Relaxed crystal structures

Cs5AsS4F2 (Amm2), relaxed in HSEsol:
{"group": "Amm2", "cell": {"a": 8.871, "b": 12.351, "c": 7.717}, "sites": [["Cs", "2a", 0, 0, 0], ["Cs", "8f", 0.232, 0.2002, 0.3973], ["As", "2b", 0.5, 0, 0.8975], ["S", "4c", 0.3015, 0, 0.7346], ["S", "4e", 0.5, 0.1392, 0.0661], ["F", "4d", 0, 0.2108, 0.1346]]}

Cs20BiAs3S16F8 (Amm2), relaxed in HSEsol:
{"group": "Amm2", "cell": {"a": 12.469, "b": 17.791, "c": 15.473}, "sites": [["Bi", "2a", 0, 0, 0.4442], ["As", "2a", 0, 0, 0.9481], ["As", "2b", 0.5, 0, 0.6989], ["As", "2b", 0.5, 0, 0.1997], ["Cs", "4d", 0, 0.2464, 0.0022], ["Cs", "4e", 0.5, 0.2507, 0.249], ["Cs", "8f", 0.2059, 0.1348, 0.197], ["Cs", "8f", 0.2023, 0.1351, 0.7003], ["Cs", "8f", 0.3047, 0.1362, 0.4495], ["Cs", "8f", 0.2998, 0.133, 0.9485], ["S", "4d", 0, 0.1121, 0.3554], ["S", "4d", 0, 0.0989, 0.8668], ["S", "4e", 0.5, 0.099, 0.6178], ["S", "4e", 0.5, 0.0989, 0.1181], ["S", "4c", 0.1535, 0, 0.5393], ["S", "4c", 0.1381, 0, 0.0322], ["S", "4c", 0.3619, 0, 0.7829], ["S", "4c", 0.3621, 0, 0.2839], ["F", "8f", 0.2117, 0.2502, 0.0661], ["F", "8f", 0.2935, 0.2509, 0.318]]}

Cs20IrAs3S16F8 (Amm2), relaxed in HSEsol:
{"group": "Amm2", "cell": {"a": 12.367, "b": 17.697, "c": 15.444}, "sites": [["Ir", "2a", 0, 0, 0.4451], ["As", "2a", 0, 0, 0.9496], ["As", "2b", 0.5, 0, 0.6987], ["As", "2b", 0.5, 0, 0.1986], ["Cs", "4d", 0, 0.2517, 0], ["Cs", "4e", 0.5, 0.2502, 0.2508], ["Cs", "8f", 0.2012, 0.1346, 0.1981], ["Cs", "8f", 0.1996, 0.1338, 0.6993], ["Cs", "8f", 0.2994, 0.133, 0.4491], ["Cs", "8f", 0.2995, 0.1342, 0.9489], ["S", "4d", 0, 0.101, 0.3639], ["S", "4d", 0, 0.0996, 0.8683], ["S", "4e", 0.5, 0.0994, 0.6172], ["S", "4e", 0.5, 0.0995, 0.1173], ["S", "4c", 0.1369, 0, 0.5347], ["S", "4c", 0.1391, 0, 0.0337], ["S", "4c", 0.3611, 0, 0.7831], ["S", "4c", 0.361, 0, 0.2829], ["F", "8f", 0.2106, 0.2509, 0.067], ["F", "8f", 0.2895, 0.2498, 0.3178]]}

Cs20As4TeS15F8 (Cm), relaxed in HSEsol:
{"group": "Cm", "cell": {"a": 15.44, "b": 17.653, "c": 12.575, "beta": 87.29}, "sites": [["As", "2a", 0.44, 0, 0.986], ["As", "2a", 0.9548, 0, 0.024], ["As", "2a", 0.7048, 0, 0.5248], ["As", "2a", 0.204, 0, 0.5182], ["Cs", "4b", 0.0022, 0.2579, 0.0364], ["Cs", "4b", 0.2563, 0.2507, 0.5215], ["Cs", "4b", 0.2095, 0.1344, 0.2113], ["Cs", "4b", 0.1971, 0.1336, 0.8062], ["Cs", "4b", 0.7145, 0.1381, 0.2325], ["Cs", "4b", 0.6972, 0.1329, 0.8311], ["Cs", "4b", 0.4576, 0.1338, 0.3458], ["Cs", "4b", 0.4503, 0.1433, 0.7176], ["Cs", "4b", 0.9614, 0.1338, 0.3317], ["Cs", "4b", 0.9488, 0.1317, 0.7366], ["S", "4b", 0.3602, 0.1002, 0.9887], ["S", "4b", 0.874, 0.1002, 0.0227], ["S", "4b", 0.6234, 0.0997, 0.5234], ["S", "4b", 0.1221, 0.0996, 0.5275], ["Te", "2a", 0.5414, 0, 0.1391], ["S", "2a", 0.5281, 0, 0.8486], ["S", "2a", 0.035, 0, 0.1603], ["S", "2a", 0.0426, 0, 0.8859], ["S", "2a", 0.7932, 0, 0.3867], ["S", "2a", 0.7833, 0, 0.662], ["S", "2a", 0.2828, 0, 0.3715], ["S", "2a", 0.2942, 0, 0.6438], ["F", "4b", 0.0767, 0.2508, 0.2391], ["F", "4b", 0.0657, 0.2504, 0.8214], ["F", "4b", 0.3309, 0.2471, 0.3118], ["F", "4b", 0.3147, 0.2558, 0.7275]]}

Cs20IrAs3S16F8 (Cm), relaxed in r2SCAN:
{"group": "Cm", "cell": {"a": 14.739, "b": 17.888, "c": 14.739, "beta": 115.72}, "sites": [["Ir", "2a", 0.445, 0, 0.4449], ["As", "2a", 0.9492, 0, 0.9484], ["As", "2a", 0.9492, 0, 0.449], ["As", "2a", 0.4494, 0, 0.9488], ["S", "4b", 0.3638, 0.1003, 0.3629], ["S", "4b", 0.8679, 0.0991, 0.8679], ["S", "4b", 0.8682, 0.0991, 0.3682], ["S", "4b", 0.3684, 0.099, 0.8677], ["S", "2a", 0.4638, 0, 0.6017], ["S", "2a", 0.9651, 0, 0.102], ["S", "2a", 0.9643, 0, 0.6023], ["S", "2a", 0.4638, 0, 0.1018], ["S", "2a", 0.6028, 0, 0.4668], ["S", "2a", 0.1018, 0, 0.9615], ["S", "2a", 0.1022, 0, 0.4632], ["S", "2a", 0.6027, 0, 0.9638], ["Cs", "4b", 0.0978, 0.1351, 0.2984], ["Cs", "4b", 0.599, 0.1333, 0.2991], ["Cs", "4b", 0.0992, 0.1349, 0.7971], ["Cs", "4b", 0.5991, 0.1336, 0.7975], ["Cs", "4b", 0.2979, 0.1345, 0.0967], ["Cs", "4b", 0.7991, 0.1343, 0.0984], ["Cs", "4b", 0.2978, 0.1339, 0.599], ["Cs", "4b", 0.7988, 0.1342, 0.5993], ["Cs", "4b", 0.0025, 0.25, 0.0015], ["Cs", "4b", 0, 0.2521, 0.5002], ["F", "4b", 0.9614, 0.2508, 0.1731], ["F", "4b", 0.9606, 0.2507, 0.6727], ["F", "4b", 0.1736, 0.2506, 0.9595], ["F", "4b", 0.1729, 0.2505, 0.4616]]}

Cs20ReAs3S16F8 (Amm2), relaxed in r2SCAN:
{"group": "Amm2", "cell": {"a": 12.493, "b": 17.915, "c": 15.666}, "sites": [["Re", "2a", 0, 0, 0.4464], ["As", "2a", 0, 0, 0.9487], ["As", "2b", 0.5, 0, 0.6991], ["As", "2b", 0.5, 0, 0.1987], ["Cs", "4d", 0, 0.2503, 0.0001], ["Cs", "4e", 0.5, 0.2499, 0.2514], ["Cs", "8f", 0.2001, 0.135, 0.1979], ["Cs", "8f", 0.1999, 0.1342, 0.699], ["Cs", "8f", 0.3004, 0.1338, 0.4488], ["Cs", "8f", 0.3006, 0.1343, 0.9486], ["S", "4d", 0, 0.1011, 0.3639], ["S", "4d", 0, 0.0988, 0.8676], ["S", "4e", 0.5, 0.0989, 0.618], ["S", "4e", 0.5, 0.0989, 0.1177], ["S", "4c", 0.1397, 0, 0.5338], ["S", "4c", 0.1384, 0, 0.0326], ["S", "4c", 0.3618, 0, 0.7832], ["S", "4c", 0.3615, 0, 0.2825], ["F", "8f", 0.2122, 0.2507, 0.0665], ["F", "8f", 0.2882, 0.2498, 0.3175]]}

Cs20As4PoS15F8 (Cm), relaxed in HSEsol:
{"group": "Cm", "cell": {"a": 15.475, "b": 17.736, "c": 12.505, "beta": 86.5}, "sites": [["As", "2a", 0.4378, 0, 0.9815], ["As", "2a", 0.9528, 0, 0.0269], ["As", "2a", 0.7018, 0, 0.5237], ["As", "2a", 0.2026, 0, 0.5198], ["Cs", "4b", -0.0014, 0.2574, 0.0389], ["Cs", "4b", 0.2524, 0.2512, 0.527], ["Cs", "4b", 0.2062, 0.1334, 0.2164], ["Cs", "4b", 0.1943, 0.1346, 0.8107], ["Cs", "4b", 0.7144, 0.1417, 0.2372], ["Cs", "4b", 0.6909, 0.1301, 0.8365], ["Cs", "4b", 0.4566, 0.1324, 0.3434], ["Cs", "4b", 0.4464, 0.1469, 0.7159], ["Cs", "4b", 0.9587, 0.1339, 0.3359], ["Cs", "4b", 0.9452, 0.1307, 0.7401], ["S", "4b", 0.3583, 0.0999, 0.9914], ["S", "4b", 0.8723, 0.0997, 0.026], ["S", "4b", 0.6207, 0.0993, 0.5223], ["S", "4b", 0.1208, 0.0992, 0.5274], ["Po", "2a", 0.5536, 0, 0.1272], ["S", "2a", 0.5195, 0, 0.8363], ["S", "2a", 0.0324, 0, 0.1632], ["S", "2a", 0.041, 0, 0.8869], ["S", "2a", 0.7908, 0, 0.3841], ["S", "2a", 0.7794, 0, 0.6613], ["S", "2a", 0.2837, 0, 0.3727], ["S", "2a", 0.2902, 0, 0.6471], ["F", "4b", 0.0743, 0.2501, 0.2408], ["F", "4b", 0.0624, 0.2504, 0.8221], ["F", "4b", 0.3301, 0.2457, 0.3161], ["F", "4b", 0.3103, 0.2581, 0.7327]]}

Cs20IrAs3S16F8 (C2), relaxed in r2SCAN:
{"group": "C2", "cell": {"a": 16.863, "b": 15.383, "c": 13.283, "beta": 89.79}, "sites": [["Ir", "2a", 0, 0.4501, 0], ["As", "2a", 0, 0.9522, 0], ["As", "2b", 0, 0.6756, 0.5], ["As", "2b", 0, 0.1768, 0.5], ["Cs", "4c", 0.2506, -0.0002, 0.0239], ["Cs", "4c", 0.2499, 0.2447, 0.5436], ["Cs", "4c", 0.1395, 0.2062, 0.2432], ["Cs", "4c", 0.1229, 0.2014, 0.8616], ["Cs", "4c", 0.1233, 0.7031, 0.137], ["Cs", "4c", 0.1376, 0.7069, 0.7572], ["Cs", "4c", 0.1278, 0.4706, 0.2983], ["Cs", "4c", 0.1344, 0.4354, 0.7038], ["Cs", "4c", 0.1375, 0.9353, 0.3005], ["Cs", "4c", 0.1276, 0.97, 0.7021], ["S", "4c", 0.0946, 0.3656, 0.0579], ["S", "4c", 0.0943, 0.8686, 0.944], ["S", "4c", 0.1024, 0.5948, 0.5314], ["S", "4c", 0.1027, 0.0958, 0.4698], ["S", "4c", 0.9619, 0.5434, 0.1165], ["S", "4c", 0.0397, 0.0389, 0.1186], ["S", "4c", 0.9695, 0.7578, 0.6275], ["S", "4c", 0.029, 0.2588, 0.6278], ["F", "4c", 0.2509, 0.0638, 0.2286], ["F", "4c", 0.2502, 0.0738, 0.8186], ["F", "4c", 0.2501, 0.3353, 0.3393], ["F", "4c", 0.2491, 0.306, 0.7617]]}

Cs20As4PoS15F8 (Cm), relaxed in HSEsol:
{"group": "Cm", "cell": {"a": 15.462, "b": 17.728, "c": 14.284, "beta": 119.02}, "sites": [["As", "2a", 0.4215, 0, 0.967], ["As", "2a", 0.9572, 0, 0.0081], ["As", "2a", 0.9539, 0, 0.5049], ["As", "2a", 0.4487, 0, 0.4998], ["Cs", "4b", 0.0091, 0.2572, 0.0206], ["Cs", "4b", 0.507, 0.2442, 0.5125], ["Cs", "4b", 0.3094, 0.1284, 0.2071], ["Cs", "4b", 0.0926, 0.1337, 0.7936], ["Cs", "4b", 0.8198, 0.1485, 0.214], ["Cs", "4b", 0.6036, 0.1304, 0.824], ["Cs", "4b", 0.6261, 0.1356, 0.3304], ["Cs", "4b", 0.2964, 0.1457, 0.6966], ["Cs", "4b", 0.108, 0.1309, 0.3136], ["Cs", "4b", 0.8069, 0.1315, 0.7237], ["S", "4b", 0.3463, 0.0998, 0.9761], ["S", "4b", 0.8765, 0.0997, 0.0087], ["S", "4b", 0.8796, 0.1, 0.5181], ["S", "4b", 0.3632, 0.0986, 0.4916], ["Po", "2a", 0.6099, 0, 0.1137], ["S", "2a", 0.4319, 0, 0.8221], ["S", "2a", 0.105, 0, 0.1427], ["S", "2a", 0.9736, 0, 0.8671], ["S", "2a", 0.951, 0, 0.3524], ["S", "2a", 0.1069, 0, 0.6268], ["S", "2a", 0.4781, 0, 0.3663], ["S", "2a", 0.5918, 0, 0.6422], ["F", "4b", 0.1836, 0.2465, 0.223], ["F", "4b", 0.9658, 0.2509, 0.8041], ["F", "4b", 0.4793, 0.2441, 0.3016], ["F", "4b", 0.1694, 0.2581, 0.7169]]}

Cs20As4PoS15F8 (Cm), relaxed in HSEsol:
{"group": "Cm", "cell": {"a": 16.079, "b": 16.813, "c": 14.706, "beta": 121}, "sites": [["As", "2a", 0.4215, 0, 0.4545], ["As", "2a", 0.908, 0, 0.9253], ["As", "2a", 0.9862, 0, 0.4832], ["As", "2a", 0.4883, 0, 0.9964], ["Cs", "4b", 0.0323, 0.2084, 1.0203], ["Cs", "4b", 0.5387, 0.2216, 0.5332], ["Cs", "4b", 0.359, 0.1396, 0.1562], ["Cs", "4b", 0.104, 0.1256, 0.3353], ["Cs", "4b", 0.8369, 0.1315, 0.6433], ["Cs", "4b", 0.5962, 0.1333, 0.8407], ["Cs", "4b", 0.6662, 0.1489, 0.307], ["Cs", "4b", 0.3267, 0.1392, 0.6241], ["Cs", "4b", 0.1497, 0.1332, 0.8183], ["Cs", "4b", 0.8306, 0.1333, 0.1137], ["S", "4b", 0.3359, 0.1058, 0.3849], ["S", "4b", 0.8196, 0.1058, 0.8698], ["S", "4b", 0.9161, 0.1053, 0.3898], ["S", "4b", 0.4124, 0.1057, 0.9077], ["Po", "2a", 0.5676, 0, 0.4223], ["S", "2a", 0.4814, 0, 0.6236], ["S", "2a", 0.0061, 0, 0.8663], ["S", "2a", 0.9912, 0, 0.0972], ["S", "2a", 0.9811, 0, 0.626], ["S", "2a", 0.1391, 0, 0.5352], ["S", "2a", 0.5007, 0, 0.1498], ["S", "2a", 0.6373, 0, 1.033], ["F", "4b", 0.198, 0.2361, 0.9991], ["F", "4b", 0.1931, 0.2566, 0.488], ["F", "4b", 0.9996, 0.2454, 0.1894], ["F", "4b", 0.9928, 0.244, 0.6979]]}

Cs5AsS4F2 (Cm), relaxed in HSEsol:
{"group": "Cm", "cell": {"a": 14.772, "b": 16.601, "c": 13.376, "beta": 149.08}, "sites": [["Cs", "4b", 0.3209, 0.2176, 0.3469], ["Cs", "4b", 0.3833, 0.3634, 0.7244], ["Cs", "4b", 0.4132, 0.1344, 0.1093], ["Cs", "4b", 0.4401, 0.1334, 0.7583], ["Cs", "4b", 0.449, 0.3703, 0.2173], ["As", "2a", 0.5343, 0, 0.583], ["As", "2a", 0.9215, 0, 0.4545], ["S", "2a", 0.2833, 0, 0.4222], ["S", "2a", 0.4932, 0, 0.3847], ["S", "2a", 0.7199, 0, 0.1487], ["S", "2a", 0.7782, 0, 0.4571], ["S", "4b", 0.0854, 0.1064, 0.5984], ["S", "4b", 0.179, 0.393, 0.7609], ["F", "4b", 0.1939, 0.2525, 0.4253], ["F", "4b", 0.1956, 0.2394, 0.027]]}

Cs19InAs4S16F8 (Amm2), relaxed in r2SCAN:
{"group": "Amm2", "cell": {"a": 12.606, "b": 17.313, "c": 15.612}, "sites": [["In", "2a", 0, 0, 0.0405], ["Cs", "2a", 0, 0, 0.4645], ["Cs", "2b", 0.5, 0, 0.2689], ["Cs", "2b", 0.5, 0, 0.7498], ["As", "4d", 0, 0.2703, 0.4592], ["As", "4e", 0.5, 0.2486, 0.195], ["Cs", "8f", 0.1976, 0.1127, 0.198], ["Cs", "8f", 0.1792, 0.1156, 0.7066], ["Cs", "8f", 0.2984, 0.1192, 0.4537], ["Cs", "8f", 0.3023, 0.114, 0.948], ["S", "4d", 0, 0.1907, 0.3519], ["S", "4d", 0, 0.1108, 0.9055], ["S", "4e", 0.5, 0.1522, 0.6094], ["S", "4e", 0.5, 0.1432, 0.1188], ["S", "8f", 0.1372, 0.2469, 0.0396], ["S", "8f", 0.3624, 0.2516, 0.2788], ["F", "4c", 0.2076, 0, 0.0571], ["F", "4c", 0.1871, 0, 0.5657], ["F", "4c", 0.2802, 0, 0.3253], ["F", "4c", 0.2877, 0, 0.8102]]}

Cs20As4PoS15F8 (Cm), relaxed in r2SCAN:
{"group": "Cm", "cell": {"a": 14.938, "b": 16.941, "c": 16.328, "beta": 121.22}, "sites": [["As", "2a", 0.4545, 0, 0.4215], ["As", "2a", 0.9342, 0, 0.9179], ["As", "2a", 0.4886, 0, 0.9908], ["As", "2a", 1.0022, 0, 0.4936], ["Cs", "4b", 1.0314, 0.2129, 0.0398], ["Cs", "4b", 0.5368, 0.2158, 0.545], ["Cs", "4b", 0.1542, 0.135, 0.3563], ["Cs", "4b", 0.3419, 0.1304, 0.1078], ["Cs", "4b", 0.652, 0.1347, 0.8464], ["Cs", "4b", 0.845, 0.1281, 0.6022], ["Cs", "4b", 0.3145, 0.1491, 0.6724], ["Cs", "4b", 0.6282, 0.139, 0.3304], ["Cs", "4b", 0.8179, 0.1346, 0.1546], ["Cs", "4b", 0.1209, 0.1336, 0.8376], ["S", "4b", 0.3857, 0.1056, 0.3364], ["S", "4b", 0.8781, 0.1055, 0.829], ["S", "4b", 0.3965, 0.1056, 0.9213], ["S", "4b", 0.9123, 0.1052, 0.4178], ["Po", "2a", 0.423, 0, 0.5679], ["S", "2a", 0.6229, 0, 0.4835], ["S", "2a", 0.8776, 0, 0.0165], ["S", "2a", 0.1053, 0, 1], ["S", "2a", 0.6299, 0, 0.9854], ["S", "2a", 0.5404, 0, 0.1429], ["S", "2a", 0.1535, 0, 0.5049], ["S", "2a", 1.0426, 0, 0.6429], ["F", "4b", 0.9976, 0.2366, 0.1986], ["F", "4b", 0.9973, 0.2565, 0.7019], ["F", "4b", 0.1977, 0.2517, 1], ["F", "4b", 0.1993, 0.2503, 0.4997]]}

Cs20RhAs3S16F8 (Amm2), relaxed in HSEsol:
{"group": "Amm2", "cell": {"a": 12.368, "b": 17.685, "c": 15.422}, "sites": [["Rh", "2a", 0, 0, 0.4458], ["As", "2a", 0, 0, 0.9495], ["As", "2b", 0.5, 0, 0.6984], ["As", "2b", 0.5, 0, 0.1984], ["Cs", "4d", 0, 0.2519, 0.0001], ["Cs", "4e", 0.5, 0.2501, 0.2508], ["Cs", "8f", 0.2001, 0.1344, 0.1987], ["Cs", "8f", 0.1991, 0.1337, 0.6993], ["Cs", "8f", 0.2991, 0.133, 0.4491], ["Cs", "8f", 0.2998, 0.1342, 0.9492], ["S", "4d", 0, 0.1004, 0.3652], ["S", "4d", 0, 0.0996, 0.8681], ["S", "4e", 0.5, 0.0995, 0.6168], ["S", "4e", 0.5, 0.0996, 0.117], ["S", "4c", 0.1364, 0, 0.534], ["S", "4c", 0.1391, 0, 0.0338], ["S", "4c", 0.3611, 0, 0.7829], ["S", "4c", 0.361, 0, 0.2828], ["F", "8f", 0.2105, 0.2507, 0.0674], ["F", "8f", 0.2891, 0.2499, 0.3178]]}

Cs20BiAs3S16F8 (P1), relaxed in HSEsol:
{"group": "P1", "cell": {"a": 10.663, "b": 13.468, "c": 15.26, "alpha": 90.07, "beta": 128.74, "gamma": 89.81}, "sites": [["Cs", "1a", 0, 0.0124, 0], ["Cs", "1a", 0.0236, 0.9945, 0.5054], ["Cs", "1a", 0.1199, 0.2737, 0.863], ["Cs", "1a", 0.1166, 0.731, 0.3584], ["Cs", "1a", 0.1279, 0.2239, 0.3368], ["Cs", "1a", 0.1256, 0.7971, 0.833], ["Cs", "1a", 0.1722, 0.2701, 0.6244], ["Cs", "1a", 0.167, 0.7358, 0.1169], ["Cs", "1a", 0.2245, 0.4004, 0.1742], ["Cs", "1a", 0.2299, 0.621, 0.6756], ["Cs", "1a", 0.6132, 0.1346, 0.174], ["Cs", "1a", 0.6104, 0.8748, 0.6766], ["Cs", "1a", 0.6715, 0.2053, 0.6277], ["Cs", "1a", 0.6693, 0.8086, 0.1228], ["Cs", "1a", 0.7098, 0.2568, 0.9236], ["Cs", "1a", 0.7162, 0.7528, 0.4213], ["Cs", "1a", 0.7304, 0.3522, 0.3931], ["Cs", "1a", 0.7196, 0.6609, 0.89], ["Cs", "1a", 0.8267, 0.4958, 0.1716], ["Cs", "1a", 0.8272, 0.5168, 0.6691], ["As", "1a", 0.393, 0.486, 0.551], ["As", "1a", 0.3933, 0.525, 0.048], ["Bi", "1a", 0.4372, 0.0106, 0.3266], ["As", "1a", 0.4361, 1.0018, 0.8228], ["S", "1a", 0.1349, 0.4778, 0.4576], ["S", "1a", 0.1351, 0.533, 0.9524], ["S", "1a", 0.2314, 0.0543, 0.8064], ["S", "1a", 0.2037, 0.9598, 0.3067], ["S", "1a", 0.4154, 0.1863, 0.2881], ["S", "1a", 0.4074, 0.8445, 0.7854], ["S", "1a", 0.4443, 0.0796, 0.7022], ["S", "1a", 0.4323, 0.9249, 0.1845], ["S", "1a", 0.4521, 0.4072, 0.459], ["S", "1a", 0.4543, 0.6055, 0.9581], ["S", "1a", 0.475, 0.3723, 0.0774], ["S", "1a", 0.4728, 0.639, 0.5801], ["S", "1a", 0.5148, 0.4216, 0.715], ["S", "1a", 0.5127, 0.5888, 0.2121], ["S", "1a", 0.69, -0.018, 0.5116], ["S", "1a", 0.6587, 1.0238, 0.9902], ["F", "1a", 0.8972, 0.1834, 0.8678], ["F", "1a", 0.8991, 0.8265, 0.3651], ["F", "1a", 0.9201, 0.3312, 0.6322], ["F", "1a", 0.9197, 0.676, 0.1278], ["F", "1a", 0.9187, 0.1925, 0.3939], ["F", "1a", 0.9147, 0.8174, 0.8927], ["F", "1a", 0.9499, 0.3333, 0.1373], ["F", "1a", 0.9523, 0.6801, 0.6371]]}

Cs20BiAs3S16F8 (Cm), relaxed in HSEsol:
{"group": "Cm", "cell": {"a": 15.575, "b": 17.393, "c": 12.454, "beta": 89.82}, "sites": [["Bi", "2a", 0.3564, 0, 0.0861], ["As", "2a", 0.958, 0, 0.0002], ["As", "2a", 0.6917, 0, 0.52], ["As", "2a", 0.1993, 0, 0.4891], ["Cs", "4b", -0.002, 0.2661, 0.0119], ["Cs", "4b", 0.2525, 0.2566, 0.4969], ["Cs", "4b", 0.1956, 0.1486, 0.2047], ["Cs", "4b", 0.1883, 0.1337, 0.7787], ["Cs", "4b", 0.6987, 0.1244, 0.1754], ["Cs", "4b", 0.7071, 0.1377, 0.8066], ["Cs", "4b", 0.4563, 0.1328, 0.3294], ["Cs", "4b", 0.4457, 0.1237, 0.7326], ["Cs", "4b", 0.948, 0.1293, 0.2945], ["Cs", "4b", 0.9505, 0.1403, 0.701], ["S", "4b", 0.3345, 0.1135, 0.9744], ["S", "4b", 0.8782, 0.1019, 0.007], ["S", "4b", 0.611, 0.1002, 0.5367], ["S", "4b", 0.1185, 0.1013, 0.4937], ["S", "2a", 0.5239, 0, 0.1148], ["S", "2a", 0.5951, 0, 0.9751], ["S", "2a", 0.0472, 0, 0.1323], ["S", "2a", 0.0316, 0, 0.854], ["S", "2a", 0.7598, 0, 0.3682], ["S", "2a", 0.7895, 0, 0.6423], ["S", "2a", 0.2767, 0, 0.3438], ["S", "2a", 0.2888, 0, 0.6208], ["F", "4b", 0.0661, 0.263, 0.2214], ["F", "4b", 0.0632, 0.2577, 0.8], ["F", "4b", 0.327, 0.2502, 0.2935], ["F", "4b", 0.3212, 0.2456, 0.7039]]}
